Relaxed structures: Pmmn CuTe(001) on Pnma NiSi(111)

6 cells of CuTe(001) on 2 of NiSi(111), with [100] along [01-1]; the film is strained by +1.7% and −2.2% in the plane and +0.2% along its normal. The learned potential PET-MAD placed the film on the substrate, for up to three pairs of terminations. DFT then relaxed up to 6 Å on each side of the interface, with the rest of the substrate held and the rest of the film rigid, and the same atoms of each slab alone.

The interface (24 Cu, 40 Ni, 40 Si and 24 Te atoms), relaxed in r2SCAN+rVV10:
128
Lattice="-1.8169 6.2264 0 -10.3782 -6.2264 0 0 0 38.4" pbc="T T F"
Si -7.297 -3.519 7.254
Si -3.016 2.707 7.254
Si -9.075 -0.509 7.423
Si -2.977 -0.509 7.423
Si -11.414 0.235 7.434
Si -5.316 0.235 7.434
Ni -7.481 1.145 7.446
Ni -1.384 1.145 7.446
Ni -6.854 -1.359 7.696
Ni -2.573 4.868 7.696
Si -11.106 -2.794 7.825
Si -5.008 -2.794 7.825
Ni -8.95 -2.517 8.562
Ni -4.67 3.71 8.562
Ni -9.808 1.225 8.883
Ni -3.71 1.226 8.883
Si -7.549 1.576 9.627
Si -1.451 1.576 9.627
Ni -11.955 0.023 9.795
Ni -5.857 0.023 9.795
Si -7.253 -1.756 9.942
Si -2.973 4.47 9.942
Si -9.698 -0.771 9.977
Si -3.6 -0.771 9.977
Ni -11.099 -2.508 10.193
Ni -5.002 -2.508 10.193
Si -9.395 -4.035 10.339
Si -5.114 2.192 10.339
Ni -7.161 -3.737 11.113
Ni -2.88 2.489 11.113
Ni -8.01 0.007 11.347
Ni -1.912 0.007 11.347
Si -10.043 -5.916 12.075
Si -5.763 0.31 12.075
Ni -10.151 -1.217 12.286
Ni -4.054 -1.217 12.286
Si -5.462 -2.981 12.429
Si -1.182 3.246 12.429
Si -7.903 -1.977 12.488
Si -3.622 4.249 12.488
Ni -9.312 -3.74 12.632
Ni -5.031 2.486 12.632
Si -9.42 0.959 12.843
Si -3.322 0.959 12.843
Ni -7.171 1.261 13.581
Ni -1.07 1.26 13.553
Ni -6.206 -1.229 13.85
Ni -1.906 5.004 13.813
Si -10.033 -0.899 14.561
Si -3.954 -0.943 14.572
Ni -8.34 -2.443 14.797
Ni -4.051 3.753 14.789
Si -9.748 -4.196 14.91
Si -5.473 2 14.946
Si -1.816 3.009 14.943
Si -6.112 -3.22 15.003
Ni -9.333 1.242 15.136
Ni -3.218 1.233 15.103
Si -1.519 -0.295 15.257
Si -7.608 -0.277 15.367
Ni -11.463 0.046 16.056
Ni -5.352 0.003 16.094
Ni -4.407 -2.453 16.329
Ni -10.512 -2.408 16.275
Si -8.279 -2.172 17.121
Si -3.979 4.153 17.093
Ni -6.537 -3.676 17.237
Ni -2.243 2.624 17.161
Si -10.428 -4.393 17.392
Ni -1.488 0.113 17.434
Si -3.662 0.891 17.405
Si -9.803 0.825 17.477
Si -6.162 1.764 17.463
Ni -7.572 0.019 17.623
Si -1.639 4.74 17.746
Si -5.837 -1.523 17.86
Ni -9.791 -1.186 18.485
Ni -3.688 -1.1 18.477
Ni -4.493 2.6 18.649
Ni -8.787 -3.709 18.761
Te -10.707 -4.514 20.316
Te -6.766 -3.358 20.324
Te -7.827 -0.281 20.273
Te -4.13 0.698 20.297
Te -11.541 -1.358 20.422
Te -4.893 3.902 20.704
Cu -8.735 -3.912 21.967
Cu -9.672 -0.863 22.139
Cu -5.961 0.261 22.093
Cu -2.267 1.292 22.106
Cu -4.975 -2.914 22.249
Cu -2.939 4.251 22.248
Cu -7.33 -1.892 22.488
Cu -8.291 1.271 22.49
Cu -10.233 -5.835 22.56
Cu -11.005 -3.105 22.627
Cu -3.683 -0.637 22.78
Cu -4.485 2.185 22.848
Te -9.166 -2.374 24.232
Te -1.635 -0.314 24.235
Te -10.12 0.729 24.202
Te -5.578 -1.347 24.278
Te -6.502 1.726 24.3
Te -2.52 2.799 24.339
Te -10.652 -4.465 27.497
Te -6.89 -3.428 27.497
Te -11.561 -1.352 27.497
Te -7.798 -0.314 27.497
Te -4.036 0.723 27.497
Te -4.945 3.837 27.497
Cu -8.77 -3.943 29.187
Cu -5.008 -2.906 29.187
Cu -9.679 -0.83 29.187
Cu -5.916 0.207 29.187
Cu -2.154 1.245 29.187
Cu -3.063 4.358 29.187
Cu -10.2 -6.023 29.644
Cu -11.109 -2.909 29.644
Cu -7.346 -1.872 29.644
Cu -3.584 -0.834 29.644
Cu -8.255 1.241 29.644
Cu -4.493 2.279 29.644
Te -9.228 -2.394 31.343
Te -5.465 -1.356 31.343
Te -1.703 -0.318 31.343
Te -10.136 0.72 31.343
Te -6.374 1.757 31.343
Te -2.611 2.795 31.343

The strained slab of Pmmn CuTe(001) alone (24 Cu and 24 Te atoms), relaxed in r2SCAN+rVV10:
48
Lattice="-1.8169 6.2264 0 -10.3782 -6.2264 0 0 0 24" pbc="T T F"
Te -10.668 -4.489 6.571
Te -6.905 -3.451 6.572
Te -11.576 -1.376 6.574
Te -7.815 -0.339 6.573
Te -4.053 0.699 6.571
Te -4.96 3.813 6.572
Cu -8.786 -3.971 8.257
Cu -5.024 -2.934 8.257
Cu -9.696 -0.857 8.258
Cu -5.934 0.18 8.257
Cu -2.171 1.218 8.256
Cu -3.08 4.333 8.258
Cu -10.215 -6.043 8.713
Cu -11.121 -2.936 8.713
Cu -7.359 -1.895 8.713
Cu -3.598 -0.857 8.713
Cu -8.268 1.219 8.714
Cu -4.505 2.253 8.712
Te -9.241 -2.413 10.393
Te -5.478 -1.376 10.393
Te -1.716 -0.338 10.393
Te -10.149 0.699 10.393
Te -6.386 1.738 10.393
Te -2.625 2.776 10.392
Te -10.664 -4.481 13.564
Te -6.901 -3.444 13.564
Te -11.572 -1.368 13.564
Te -7.81 -0.33 13.564
Te -4.048 0.707 13.564
Te -4.956 3.821 13.564
Cu -8.782 -3.959 15.255
Cu -5.019 -2.922 15.255
Cu -9.69 -0.846 15.255
Cu -5.928 0.191 15.255
Cu -2.166 1.229 15.255
Cu -3.074 4.342 15.255
Cu -10.212 -6.039 15.711
Cu -11.12 -2.925 15.711
Cu -7.358 -1.888 15.711
Cu -3.596 -0.85 15.711
Cu -8.266 1.225 15.711
Cu -4.504 2.263 15.711
Te -9.239 -2.41 17.41
Te -5.477 -1.372 17.41
Te -1.714 -0.334 17.41
Te -10.148 0.704 17.41
Te -6.385 1.741 17.41
Te -2.623 2.779 17.41

The interface (24 Cu, 40 Ni, 40 Si and 24 Te atoms), relaxed in r2SCAN+rVV10:
128
Lattice="-1.8169 6.2264 0 -10.3782 -6.2264 0 0 0 38.4" pbc="T T F"
Ni -9.456 0.942 7.116
Ni -3.358 0.942 7.116
Si -7.289 1.406 7.405
Si -1.191 1.406 7.405
Si -9.49 -1.181 7.591
Si -3.392 -1.181 7.591
Si -7.159 -1.802 7.734
Ni -11.68 -0.158 7.724
Ni -5.582 -0.158 7.724
Si -2.879 4.424 7.734
Ni -11.074 -2.674 7.987
Ni -4.977 -2.674 7.987
Si -9.272 -4.088 8.061
Si -4.991 2.139 8.061
Ni -7.065 -3.776 8.923
Ni -2.784 2.45 8.923
Ni -7.956 -0.041 9.133
Ni -1.859 -0.041 9.133
Si -10.022 -5.918 9.884
Si -5.741 0.308 9.884
Ni -10.119 -1.226 10.03
Ni -4.021 -1.226 10.03
Si -5.419 -2.979 10.242
Si -7.876 -2.02 10.246
Si -1.138 3.247 10.242
Si -3.595 4.207 10.246
Ni -9.286 -3.768 10.414
Ni -5.005 2.459 10.414
Si -9.393 0.918 10.604
Si -3.295 0.918 10.604
Ni -7.161 1.245 11.357
Ni -1.063 1.245 11.357
Ni -6.186 -1.236 11.621
Ni -1.905 4.991 11.621
Si -10.043 -0.939 12.328
Si -3.946 -0.939 12.328
Ni -8.334 -2.466 12.539
Ni -4.054 3.76 12.539
Si -9.743 -4.23 12.682
Si -6.086 -3.226 12.742
Si -5.462 1.997 12.682
Si -1.805 3 12.742
Ni -9.312 1.237 12.885
Ni -3.214 1.237 12.885
Si -7.603 -0.291 13.096
Si -1.505 -0.291 13.096
Ni -11.447 0.007 13.811
Ni -5.354 0.013 13.832
Ni -10.474 -2.462 14.066
Ni -4.387 -2.468 14.087
Si -8.23 -2.146 14.837
Si -3.938 4.042 14.828
Ni -6.541 -3.692 15.022
Ni -2.222 2.507 15.063
Si -10.356 -4.466 15.172
Si -3.656 0.746 15.203
Si -9.75 0.761 15.174
Si -6.104 1.772 15.226
Ni -7.513 0.013 15.382
Ni -1.402 -0.009 15.351
Si -1.511 4.692 15.546
Si -5.795 -1.526 15.606
Ni -3.533 -1.255 16.343
Ni -9.637 -1.211 16.363
Ni -8.688 -3.691 16.563
Ni -4.4 2.527 16.564
Si -6.496 -3.434 17.35
Ni -0.455 1.398 17.359
Si -2.236 2.867 17.402
Ni -6.506 1.347 17.465
Si -8.045 -0.23 17.747
Si -1.951 -0.184 17.716
Si -4.292 0.536 17.735
Si -10.413 0.589 17.726
Ni -1.567 5.127 17.721
Ni -5.799 -1.175 17.834
Si -10.285 -2.738 17.966
Si -5.916 3.464 18.052
Ni -8.041 -2.3 18.631
Ni -3.796 3.967 18.642
Te -6.136 -1.763 20.438
Te -3.206 2.24 20.535
Te -9.76 -2.901 20.585
Te -10.851 0.216 20.553
Te -7.038 1.391 20.567
Te -2.431 -0.866 20.683
Cu -8.92 0.815 22.233
Cu -5.123 1.769 22.246
Cu -7.918 -2.44 22.349
Cu -0.552 -0.248 22.309
Cu -1.329 2.76 22.273
Cu -4.267 -1.316 22.357
Cu -6.604 -0.253 22.648
Cu -10.332 -1.248 22.71
Cu -3.657 3.745 22.741
Cu -7.423 2.75 22.822
Cu -9.362 -4.572 22.867
Cu -2.875 0.906 22.963
Te -8.438 -0.805 24.365
Te -4.792 0.194 24.436
Te -5.556 3.359 24.438
Te -1.782 4.359 24.378
Te -7.506 -3.894 24.484
Te -0.893 1.263 24.478
Te -9.864 -2.879 27.657
Te -6.101 -1.841 27.657
Te -2.339 -0.803 27.657
Te -10.772 0.234 27.657
Te -7.01 1.272 27.657
Te -3.248 2.31 27.657
Cu -7.982 -2.357 29.348
Cu -4.219 -1.319 29.348
Cu -8.89 0.756 29.348
Cu -5.128 1.794 29.348
Cu -1.366 2.832 29.348
Cu -2.274 5.945 29.348
Cu -9.412 -4.436 29.804
Cu -10.32 -1.323 29.804
Cu -6.558 -0.285 29.804
Cu -2.796 0.753 29.804
Cu -7.466 2.828 29.804
Cu -3.704 3.866 29.804
Te -7.53 -3.92 31.503
Te -8.439 -0.807 31.503
Te -4.677 0.231 31.503
Te -0.914 1.268 31.503
Te -5.585 3.344 31.503
Te -1.823 4.382 31.503

The interface (24 Cu, 40 Ni, 40 Si and 24 Te atoms), relaxed in r2SCAN+rVV10:
128
Lattice="-1.8169 6.2264 0 -10.3782 -6.2264 0 0 0 38.4" pbc="T T F"
Ni -8.777 -2.72 6.935
Ni -4.497 3.507 6.935
Ni -9.526 1.095 7.331
Ni -3.429 1.095 7.331
Si -7.372 1.474 7.695
Si -1.274 1.474 7.695
Si -7.139 -1.815 8.049
Si -9.616 -0.974 7.995
Si -3.518 -0.974 7.995
Si -2.858 4.412 8.049
Ni -11.773 -0.115 8.063
Ni -5.676 -0.114 8.063
Ni -11.08 -2.628 8.351
Ni -4.982 -2.628 8.351
Si -9.352 -4.158 8.487
Si -5.072 2.069 8.487
Ni -7.066 -3.778 9.287
Ni -2.785 2.448 9.287
Ni -7.985 -0.042 9.416
Ni -1.888 -0.042 9.416
Si -10.041 -5.943 10.252
Si -5.761 0.284 10.252
Ni -10.118 -1.222 10.391
Ni -4.02 -1.222 10.391
Si -5.418 -2.979 10.588
Si -7.874 -2.006 10.581
Si -1.138 3.248 10.588
Si -3.593 4.221 10.581
Ni -9.283 -3.766 10.761
Ni -5.003 2.46 10.761
Si -9.387 0.916 10.951
Si -3.289 0.916 10.951
Ni -7.167 1.246 11.706
Ni -1.069 1.246 11.706
Ni -6.188 -1.239 11.975
Ni -1.907 4.987 11.975
Si -10.043 -0.939 12.68
Si -3.946 -0.939 12.68
Ni -8.334 -2.466 12.891
Ni -4.054 3.76 12.891
Si -9.743 -4.23 13.034
Si -5.462 1.997 13.034
Si -6.086 -3.226 13.094
Si -1.805 3 13.094
Ni -9.312 1.237 13.237
Ni -3.214 1.237 13.237
Si -1.516 -0.3 13.426
Si -7.614 -0.307 13.462
Ni -11.447 0.004 14.175
Ni -5.355 0.006 14.156
Ni -10.485 -2.466 14.44
Ni -4.367 -2.451 14.416
Si -8.217 -2.209 15.198
Si -3.957 4.088 15.208
Ni -6.491 -3.74 15.412
Ni -2.252 2.547 15.367
Si -9.739 0.716 15.538
Si -3.655 0.778 15.529
Si -6.064 1.765 15.522
Si -10.379 -4.461 15.574
Ni -7.484 -0.023 15.725
Ni -1.428 0.03 15.661
Si -5.792 -1.559 15.887
Si -1.517 4.716 15.97
Ni -9.608 -1.274 16.731
Ni -3.521 -1.157 16.777
Ni -8.652 -3.739 16.934
Ni -4.389 2.556 16.931
Ni -6.549 1.447 17.704
Si -2.212 2.773 17.711
Si -6.562 -3.307 17.792
Ni -0.411 1.24 17.779
Si -1.699 -0.595 17.946
Ni -5.879 -1.051 18.033
Si -8.008 -0.169 18.098
Si -10.33 0.516 18.054
Si -4.37 0.635 18.078
Ni -11.763 -1.264 18.224
Si -6.041 3.536 18.326
Si -10.174 -2.882 18.355
Te -4.668 3.781 20.654
Te -10.356 -4.479 20.797
Te -7.529 -0.613 20.795
Te -3.787 0.679 20.781
Te -6.664 -3.684 20.855
Te -11.362 -1.32 20.853
Cu -6.554 3.157 22.406
Cu -9.436 -0.967 22.54
Cu -5.649 0.109 22.459
Cu -1.935 1.183 22.475
Cu -2.769 4.281 22.54
Cu -8.499 -4.075 22.58
Cu -3.323 -1.051 22.891
Cu -10.814 -3.097 23.004
Cu -7.072 -2.048 23.015
Cu -7.992 1.081 23.008
Cu -4.271 2.274 22.961
Cu -11.799 0.216 23.078
Te -5.186 -1.478 24.592
Te -1.531 -0.4 24.604
Te -6.101 1.631 24.613
Te -2.384 2.721 24.623
Te -8.974 -2.495 24.683
Te -9.863 0.576 24.692
Te -10.405 -4.566 27.868
Te -6.642 -3.528 27.868
Te -11.313 -1.453 27.868
Te -7.551 -0.415 27.868
Te -3.789 0.623 27.868
Te -4.697 3.736 27.868
Cu -8.523 -4.044 29.559
Cu -9.431 -0.931 29.559
Cu -5.669 0.107 29.559
Cu -1.907 1.144 29.559
Cu -6.577 3.22 29.559
Cu -2.815 4.258 29.559
Cu -10.861 -3.01 30.016
Cu -7.099 -1.972 30.016
Cu -3.336 -0.935 30.016
Cu -11.769 0.103 30.016
Cu -8.007 1.141 30.016
Cu -4.245 2.179 30.016
Te -8.98 -2.494 31.715
Te -5.218 -1.457 31.715
Te -1.455 -0.419 31.715
Te -9.888 0.619 31.715
Te -6.126 1.657 31.715
Te -2.364 2.694 31.715
